Relaxed structures from a DFT study of Mg on Ga's site at the Ga core of the perfect 60° dislocation in GaAs (F-43m)

They can include metastable forms and reference structures, such as a clean host or a free molecule. Learned potentials proposed many of the starting structures, and made any amorphous part.

The defect in the dipole's cell (As288Ga287Mg, charge -1), relaxed in r2SCAN:
576
Lattice="18.9511 -19.7375 -0.8986 22.6495 19.7375 0.508 0 0 16.0337" pbc="T T T"
As 24.793 -0.433 -0.191
Ga 27.016 0.463 -0.128
As 23.012 -3.71 0.018
Ga 18.336 -2.881 0.005
Ga 25.318 -2.866 0.028
Mg 30.093 0.732 -0.014
Ga 23.176 -6.171 0.144
As 16.099 -3.755 0.089
As 20.644 -16.857 0.207
Ga 23.025 -16.023 0.206
As 23.187 -13.557 0.236
As 25.603 -10.275 0.233
Ga 20.922 -9.452 0.223
As 20.869 -6.993 0.165
As 27.948 -6.923 0.208
Ga 16.264 -6.195 0.225
As 30.3 -3.449 0.187
Ga 16.111 -16.032 0.26
As 16.266 -13.578 0.322
Ga 25.552 -12.764 0.253
Ga 18.572 -12.74 0.263
As 18.618 -10.285 0.266
Ga 27.949 -9.438 0.272
Ga 30.288 -5.997 0.269
Ga 14.062 -9.482 0.384
As 14.008 -7.059 0.39
Ga 11.645 -3.019 0.419
As 11.14 -0.644 0.386
As 11.779 -10.29 0.508
Ga 32.807 -2.764 0.477
Ga 9.472 -6.368 0.623
As 33.343 -0.292 0.555
As 7.159 -7.047 0.73
As 9.47 -3.985 0.746
As 40.432 -0.439 0.655
Ga 35.872 0.474 0.652
As 36.435 2.887 0.822
Ga 5.17 -2.856 0.877
Ga 32.084 3.961 0.918
Ga 34.431 7.04 0.946
Ga 1.203 0.445 1.043
As 32.124 6.352 1.048
As 5.715 -0.44 1.07
Ga 8.139 0.331 1.068
As 8.824 2.744 1.14
As 29.919 3.021 1.17
Ga 29.81 10.282 1.171
Ga 11.36 3.451 1.27
As 11.315 6.002 1.254
Ga 13.652 6.922 1.332
Ga 27.551 7.106 1.292
As 13.655 9.443 1.277
As 27.511 9.521 1.291
Ga 16.001 10.267 1.349
As 16.061 12.756 1.345
Ga 25.329 13.59 1.35
Ga 25.452 3.742 1.434
As 18.407 6.148 1.418
As 25.31 6.192 1.377
Ga 20.715 6.977 1.419
As 20.67 9.44 1.383
Ga 22.975 10.276 1.362
As 23.027 12.735 1.382
Ga 18.421 13.553 1.393
As 18.616 16.018 1.446
As 25.503 16.042 1.42
As 16.256 2.833 1.475
As 23.214 2.86 1.537
Ga 18.561 3.682 1.51
Ga 20.992 16.861 1.459
As 14.447 -0.545 1.553
Ga 16.677 0.384 1.681
As 21.364 -0.44 1.777
As 28.523 -0.286 1.813
Ga 23.623 0.418 1.778
As 19.52 -3.717 2.031
Ga 21.798 -2.881 1.996
As 26.595 -3.665 2.07
Ga 14.931 -2.932 2.076
Ga 28.907 -2.713 2.103
Ga 19.53 -16.02 2.217
Ga 22.034 -12.733 2.24
As 22.087 -10.27 2.23
Ga 24.418 -9.454 2.227
As 17.418 -7.013 2.23
As 24.383 -6.981 2.164
Ga 19.696 -6.17 2.162
Ga 26.708 -6.136 2.189
As 17.188 -16.88 2.25
As 19.702 -13.563 2.26
Ga 15.175 -12.726 2.343
As 29.115 -10.318 2.296
Ga 17.479 -9.459 2.276
As 31.468 -6.89 2.306
As 15.194 -10.293 2.375
Ga 12.865 -6.269 2.413
Ga 33.845 -6.124 2.437
As 12.749 -3.856 2.401
Ga 10.631 -9.529 2.538
As 34 -3.633 2.472
Ga 36.437 -2.863 2.549
As 10.609 -7.129 2.599
As 36.939 -0.426 2.645
Ga 39.342 0.425 2.653
Ga 32.984 0.803 2.683
Ga 6.071 -6.208 2.759
Ga 8.46 -3.094 2.793
As 6.158 -3.776 2.856
Ga 35.452 3.809 2.855
As 35.528 6.227 2.94
As 2.283 -0.414 3.035
As 33.119 3.168 2.957
As 9.051 -0.728 3.095
Ga 4.658 0.439 3.071
As 5.207 2.867 3.105
Ga 7.655 3.622 3.138
Ga 30.984 7.093 3.086
As 30.96 9.5 3.148
Ga 28.802 3.822 3.183
As 7.759 6.113 3.163
As 28.724 6.253 3.238
Ga 10.139 6.892 3.237
As 12.669 2.704 3.314
Ga 12.485 10.319 3.26
Ga 26.39 10.312 3.31
As 26.421 12.748 3.342
Ga 13.146 0.232 3.434
As 26.61 2.904 3.442
Ga 14.99 3.633 3.433
As 14.878 6.12 3.361
As 21.884 6.156 3.432
Ga 17.208 6.96 3.406
Ga 24.165 7 3.384
As 17.179 9.437 3.362
As 24.111 9.453 3.363
Ga 19.508 10.257 3.384
As 19.571 12.724 3.393
Ga 21.899 13.56 3.393
Ga 24.433 16.893 3.436
As 19.773 2.855 3.542
Ga 22.052 3.698 3.523
As 22.099 16.019 3.45
As 17.902 -0.446 3.735
Ga 20.165 0.408 3.738
Ga 27.16 0.499 3.687
As 24.904 -0.421 3.788
As 23.022 -3.703 4.029
Ga 18.337 -2.881 4.013
Ga 25.331 -2.863 4.031
As 16.1 -3.755 4.098
As 20.645 -16.855 4.21
Ga 23.026 -16.022 4.211
As 23.188 -13.556 4.243
As 25.604 -10.275 4.241
Ga 20.924 -9.45 4.232
As 20.874 -6.989 4.174
As 27.953 -6.923 4.217
Ga 16.264 -6.195 4.234
Ga 23.182 -6.166 4.153
As 30.312 -3.448 4.181
Ga 16.112 -16.032 4.269
As 16.268 -13.578 4.333
Ga 25.553 -12.764 4.261
Ga 18.574 -12.739 4.273
As 18.619 -10.283 4.276
Ga 27.951 -9.438 4.282
Ga 30.294 -5.991 4.281
Ga 14.061 -9.483 4.396
As 14.008 -7.06 4.4
Ga 11.643 -3.023 4.426
As 11.138 -0.647 4.397
As 11.777 -10.291 4.522
Ga 32.834 -2.776 4.464
Ga 9.469 -6.375 4.631
As 40.443 -0.439 4.635
As 7.158 -7.059 4.736
As 33.479 -0.338 4.709
Ga 35.935 0.454 4.685
As 9.468 -3.991 4.754
As 36.44 2.879 4.841
Ga 5.169 -2.853 4.884
Ga 1.209 0.446 5.037
Ga 34.432 7.04 4.976
As 5.713 -0.438 5.079
Ga 8.139 0.332 5.076
As 8.824 2.745 5.148
Ga 32.103 3.957 5.077
As 32.122 6.35 5.075
As 29.882 3.098 5.241
Ga 29.81 10.267 5.177
Ga 11.36 3.451 5.279
As 11.314 6.002 5.263
Ga 13.651 6.922 5.341
Ga 27.586 7.027 5.27
As 13.654 9.443 5.286
As 27.527 9.463 5.28
As 16.061 12.753 5.345
As 18.405 6.148 5.426
As 25.324 6.171 5.38
Ga 20.713 6.977 5.426
As 20.666 9.44 5.391
Ga 16 10.265 5.353
Ga 22.971 10.277 5.369
As 23.024 12.737 5.39
Ga 18.42 13.552 5.394
Ga 25.325 13.598 5.354
As 18.621 16.018 5.441
As 25.5 16.049 5.427
As 16.255 2.833 5.482
As 23.236 2.854 5.539
Ga 18.56 3.682 5.516
Ga 25.483 3.722 5.458
Ga 20.997 16.862 5.46
As 14.445 -0.545 5.56
Ga 16.675 0.384 5.687
As 21.4 -0.436 5.77
As 28.293 -0.365 5.822
Ga 23.676 0.414 5.753
As 19.523 -3.714 6.038
Ga 21.801 -2.879 6.003
As 26.613 -3.655 6.081
Ga 14.931 -2.931 6.084
Ga 28.966 -2.768 6.142
Ga 30.284 0.888 6.137
Ga 19.536 -16.018 6.223
Ga 22.038 -12.73 6.248
As 22.091 -10.266 6.238
Ga 24.422 -9.449 6.235
As 17.419 -7.012 6.238
As 24.389 -6.975 6.173
Ga 19.698 -6.168 6.17
Ga 26.717 -6.131 6.199
As 17.201 -16.877 6.256
As 19.708 -13.56 6.268
As 29.116 -10.318 6.306
Ga 17.479 -9.458 6.286
As 31.47 -6.89 6.316
Ga 15.174 -12.728 6.356
As 15.195 -10.294 6.385
Ga 12.865 -6.268 6.423
Ga 33.851 -6.136 6.442
As 12.748 -3.855 6.41
As 34.015 -3.655 6.468
Ga 10.63 -9.526 6.552
As 10.608 -7.126 6.608
Ga 36.453 -2.874 6.551
As 37.034 -0.449 6.64
Ga 39.395 0.423 6.649
Ga 6.07 -6.208 6.761
Ga 8.459 -3.094 6.8
Ga 32.593 0.735 6.794
As 6.156 -3.775 6.862
Ga 35.452 3.792 6.882
As 2.274 -0.409 7.042
As 33.168 3.087 7.028
As 35.533 6.214 6.957
As 9.047 -0.727 7.104
Ga 4.651 0.44 7.078
As 5.205 2.867 7.112
Ga 7.654 3.622 7.146
Ga 30.986 7.1 7.116
As 7.759 6.113 7.172
Ga 10.139 6.892 7.246
As 30.959 9.506 7.161
As 12.669 2.705 7.322
Ga 28.807 3.85 7.337
As 28.721 6.274 7.28
Ga 12.485 10.32 7.27
Ga 26.392 10.305 7.286
As 26.421 12.743 7.334
Ga 13.147 0.234 7.442
Ga 14.991 3.635 7.441
As 14.878 6.122 7.37
As 21.887 6.154 7.433
Ga 17.207 6.963 7.414
Ga 24.169 6.995 7.385
As 17.177 9.441 7.37
As 24.112 9.449 7.363
Ga 19.506 10.261 7.392
As 19.567 12.728 7.4
Ga 21.896 13.564 7.4
Ga 24.429 16.897 7.444
As 19.776 2.856 7.543
As 26.616 2.896 7.483
Ga 22.057 3.695 7.524
As 22.095 16.024 7.458
As 17.908 -0.445 7.733
Ga 20.173 0.408 7.727
As 24.856 -0.431 7.823
Ga 27.096 0.481 7.812
As 23.021 -3.707 8.035
Ga 18.337 -2.881 8.02
Ga 25.331 -2.869 8.045
As 16.099 -3.755 8.105
As 20.647 -16.855 8.219
Ga 23.026 -16.022 8.22
As 25.606 -10.272 8.25
Ga 20.925 -9.45 8.24
As 20.873 -6.99 8.182
As 27.958 -6.917 8.229
Ga 16.263 -6.196 8.242
Ga 23.18 -6.169 8.162
As 30.345 -3.432 8.217
Ga 16.124 -16.034 8.28
As 16.276 -13.58 8.341
As 23.189 -13.555 8.252
Ga 25.554 -12.762 8.27
Ga 18.578 -12.738 8.281
As 18.621 -10.283 8.284
Ga 27.953 -9.433 8.291
Ga 30.302 -5.982 8.293
Ga 14.059 -9.485 8.405
As 14.007 -7.062 8.408
Ga 11.644 -3.019 8.434
As 11.137 -0.644 8.402
As 11.776 -10.298 8.531
Ga 32.899 -2.77 8.474
Ga 9.47 -6.368 8.639
As 33.669 -0.39 8.616
As 7.157 -7.046 8.742
As 40.445 -0.436 8.658
Ga 36.014 0.433 8.656
As 9.469 -3.985 8.762
Ga 5.165 -2.854 8.891
As 36.47 2.868 8.853
Ga 34.422 7.03 8.987
As 5.705 -0.437 9.087
Ga 8.131 0.332 9.085
Ga 1.208 0.446 9.054
Ga 32.08 3.93 9.079
As 32.114 6.33 9.095
As 8.822 2.744 9.156
Ga 29.807 10.282 9.184
As 29.893 2.994 9.349
Ga 11.359 3.452 9.287
As 11.314 6.003 9.272
Ga 27.551 7.094 9.27
As 13.654 9.445 9.297
As 27.511 9.512 9.279
As 18.408 6.15 9.432
As 25.314 6.177 9.388
Ga 13.651 6.924 9.35
Ga 20.716 6.977 9.431
As 20.668 9.442 9.397
Ga 16.001 10.268 9.364
Ga 22.974 10.277 9.373
As 23.023 12.738 9.396
As 16.06 12.755 9.359
Ga 18.42 13.553 9.406
Ga 25.326 13.593 9.354
As 25.497 16.046 9.433
As 16.259 2.834 9.488
As 23.219 2.859 9.549
Ga 18.564 3.683 9.522
Ga 25.467 3.723 9.482
As 18.621 16.018 9.456
Ga 20.996 16.865 9.471
As 14.451 -0.542 9.565
Ga 16.682 0.385 9.69
As 21.363 -0.442 9.777
Ga 23.621 0.417 9.769
As 28.316 -0.35 9.885
As 19.52 -3.717 10.045
Ga 21.797 -2.882 10.009
As 26.603 -3.66 10.093
Ga 14.933 -2.928 10.091
Ga 28.943 -2.747 10.147
Ga 19.541 -16.02 10.234
As 22.09 -10.268 10.247
Ga 24.42 -9.452 10.244
As 17.418 -7.013 10.245
As 24.385 -6.979 10.182
Ga 19.696 -6.171 10.178
Ga 26.71 -6.132 10.209
As 17.21 -16.881 10.268
As 19.71 -13.562 10.278
Ga 22.038 -12.732 10.257
As 29.116 -10.315 10.315
Ga 17.479 -9.459 10.293
As 31.471 -6.882 10.331
Ga 15.175 -12.73 10.36
As 15.196 -10.296 10.392
Ga 12.868 -6.262 10.429
As 12.75 -3.85 10.418
Ga 33.853 -6.13 10.46
As 34.025 -3.652 10.499
Ga 30.336 0.782 10.514
Ga 10.633 -9.516 10.556
As 10.611 -7.118 10.615
Ga 36.457 -2.867 10.569
Ga 32.697 0.638 10.59
As 37.026 -0.443 10.672
Ga 39.384 0.42 10.677
Ga 6.069 -6.203 10.771
Ga 8.459 -3.091 10.808
As 6.156 -3.771 10.87
Ga 35.441 3.784 10.879
As 33.175 3.033 11.007
As 35.538 6.208 10.96
As 9.051 -0.725 11.11
As 2.269 -0.411 11.06
Ga 4.648 0.439 11.092
As 5.203 2.866 11.122
Ga 30.973 7.125 11.112
Ga 7.653 3.622 11.155
As 7.759 6.114 11.181
As 30.96 9.528 11.166
As 12.671 2.706 11.329
Ga 28.771 3.975 11.273
As 28.683 6.372 11.269
Ga 10.139 6.893 11.255
Ga 12.485 10.325 11.28
Ga 26.384 10.321 11.301
As 26.418 12.755 11.345
Ga 13.151 0.236 11.448
Ga 14.994 3.635 11.448
As 14.88 6.121 11.378
As 21.884 6.157 11.443
Ga 17.21 6.964 11.422
Ga 24.166 6.999 11.394
As 17.179 9.442 11.38
As 24.11 9.454 11.372
Ga 19.509 10.262 11.401
As 19.568 12.73 11.412
Ga 21.897 13.565 11.41
As 26.621 2.907 11.488
Ga 22.05 3.698 11.537
As 22.091 16.026 11.472
Ga 24.427 16.893 11.454
As 19.772 2.857 11.555
As 17.901 -0.446 11.745
Ga 20.163 0.409 11.744
As 24.784 -0.433 11.828
Ga 27.015 0.461 11.799
As 23.011 -3.712 12.044
Ga 18.337 -2.88 12.028
Ga 25.315 -2.864 12.05
As 16.1 -3.753 12.113
As 20.645 -16.857 12.234
Ga 23.025 -16.023 12.232
Ga 20.923 -9.452 12.249
As 20.869 -6.993 12.191
As 27.956 -6.913 12.236
Ga 16.265 -6.193 12.25
Ga 23.176 -6.172 12.17
As 30.338 -3.413 12.217
Ga 16.126 -16.035 12.284
As 16.275 -13.582 12.348
As 23.189 -13.556 12.262
Ga 25.553 -12.762 12.279
Ga 18.577 -12.739 12.289
As 18.62 -10.285 12.292
As 25.606 -10.272 12.259
Ga 27.952 -9.431 12.3
Ga 30.296 -5.968 12.303
Ga 14.064 -9.478 12.41
As 14.01 -7.056 12.416
Ga 11.645 -3.016 12.443
As 11.14 -0.641 12.411
As 11.782 -10.282 12.536
Ga 32.888 -2.734 12.487
Ga 9.471 -6.365 12.647
As 33.597 -0.341 12.635
As 40.429 -0.436 12.688
Ga 35.959 0.433 12.678
As 7.158 -7.041 12.751
As 9.47 -3.983 12.77
As 36.476 2.862 12.846
Ga 5.168 -2.854 12.901
Ga 32.095 3.974 13.018
Ga 34.431 7.049 12.978
As 5.711 -0.438 13.096
Ga 8.138 0.332 13.093
Ga 1.199 0.444 13.074
Ga 30.241 0.895 13.091
As 32.122 6.367 13.083
As 8.823 2.745 13.165
Ga 29.806 10.289 13.192
As 29.819 3.282 13.317
Ga 11.361 3.451 13.295
As 11.316 6.002 13.279
Ga 27.535 7.118 13.288
As 13.656 9.444 13.303
As 27.506 9.531 13.297
As 18.408 6.15 13.442
As 25.308 6.181 13.4
Ga 13.653 6.922 13.357
Ga 20.716 6.978 13.442
As 20.669 9.442 13.407
Ga 16.002 10.27 13.376
Ga 22.974 10.28 13.383
As 23.024 12.739 13.405
As 16.06 12.758 13.375
Ga 18.42 13.556 13.42
Ga 25.327 13.594 13.369
As 25.5 16.046 13.444
As 16.256 2.834 13.498
Ga 18.561 3.683 13.532
Ga 25.471 3.726 13.481
As 18.614 16.023 13.479
Ga 20.99 16.864 13.489
As 14.449 -0.542 13.576
As 23.22 2.866 13.562
Ga 16.679 0.385 13.703
As 21.354 -0.441 13.797
Ga 23.607 0.425 13.79
As 28.249 -0.297 13.91
Ga 21.793 -2.882 14.019
As 19.517 -3.718 14.055
As 26.603 -3.641 14.096
Ga 14.934 -2.929 14.1
Ga 28.937 -2.706 14.136
Ga 19.535 -16.02 14.246
As 24.387 -6.974 14.19
Ga 19.694 -6.172 14.187
Ga 26.713 -6.12 14.213
As 17.197 -16.881 14.281
As 19.707 -13.562 14.286
Ga 22.037 -12.732 14.266
As 22.09 -10.267 14.255
As 29.116 -10.318 14.322
Ga 17.476 -9.461 14.301
Ga 24.421 -9.448 14.252
As 17.416 -7.015 14.254
As 31.47 -6.889 14.332
Ga 15.169 -12.734 14.363
As 15.193 -10.298 14.398
Ga 12.869 -6.262 14.438
As 12.75 -3.849 14.426
Ga 33.846 -6.121 14.473
As 33.994 -3.635 14.52
Ga 32.402 0.739 14.487
Ga 10.635 -9.514 14.563
As 10.612 -7.116 14.624
Ga 36.43 -2.868 14.589
As 36.964 -0.435 14.702
Ga 39.351 0.423 14.704
Ga 6.071 -6.205 14.783
Ga 8.461 -3.093 14.817
As 6.158 -3.773 14.88
Ga 35.437 3.778 14.851
As 33.157 3.04 14.956
As 35.528 6.204 14.956
As 9.051 -0.726 15.119
As 2.275 -0.414 15.069
Ga 4.653 0.438 15.1
As 5.205 2.865 15.132
Ga 30.977 7.129 15.112
Ga 7.654 3.622 15.164
As 7.759 6.113 15.189
As 30.962 9.531 15.173
As 12.671 2.705 15.339
As 28.677 6.405 15.29
Ga 10.139 6.891 15.262
Ga 12.486 10.32 15.285
Ga 26.387 10.318 15.325
Ga 28.758 4.019 15.362
As 14.88 6.121 15.387
Ga 17.21 6.962 15.432
Ga 24.164 7.005 15.405
As 17.18 9.44 15.389
As 24.11 9.457 15.383
Ga 19.51 10.26 15.411
As 19.57 12.727 15.421
As 26.42 12.752 15.361
Ga 21.9 13.561 15.421
Ga 13.151 0.234 15.459
As 26.618 2.914 15.501
Ga 14.993 3.634 15.459
Ga 22.046 3.699 15.547
As 21.883 6.158 15.455
As 22.096 16.021 15.48
Ga 24.431 16.891 15.465
As 19.769 2.856 15.565
As 17.898 -0.447 15.759
Ga 20.159 0.409 15.761
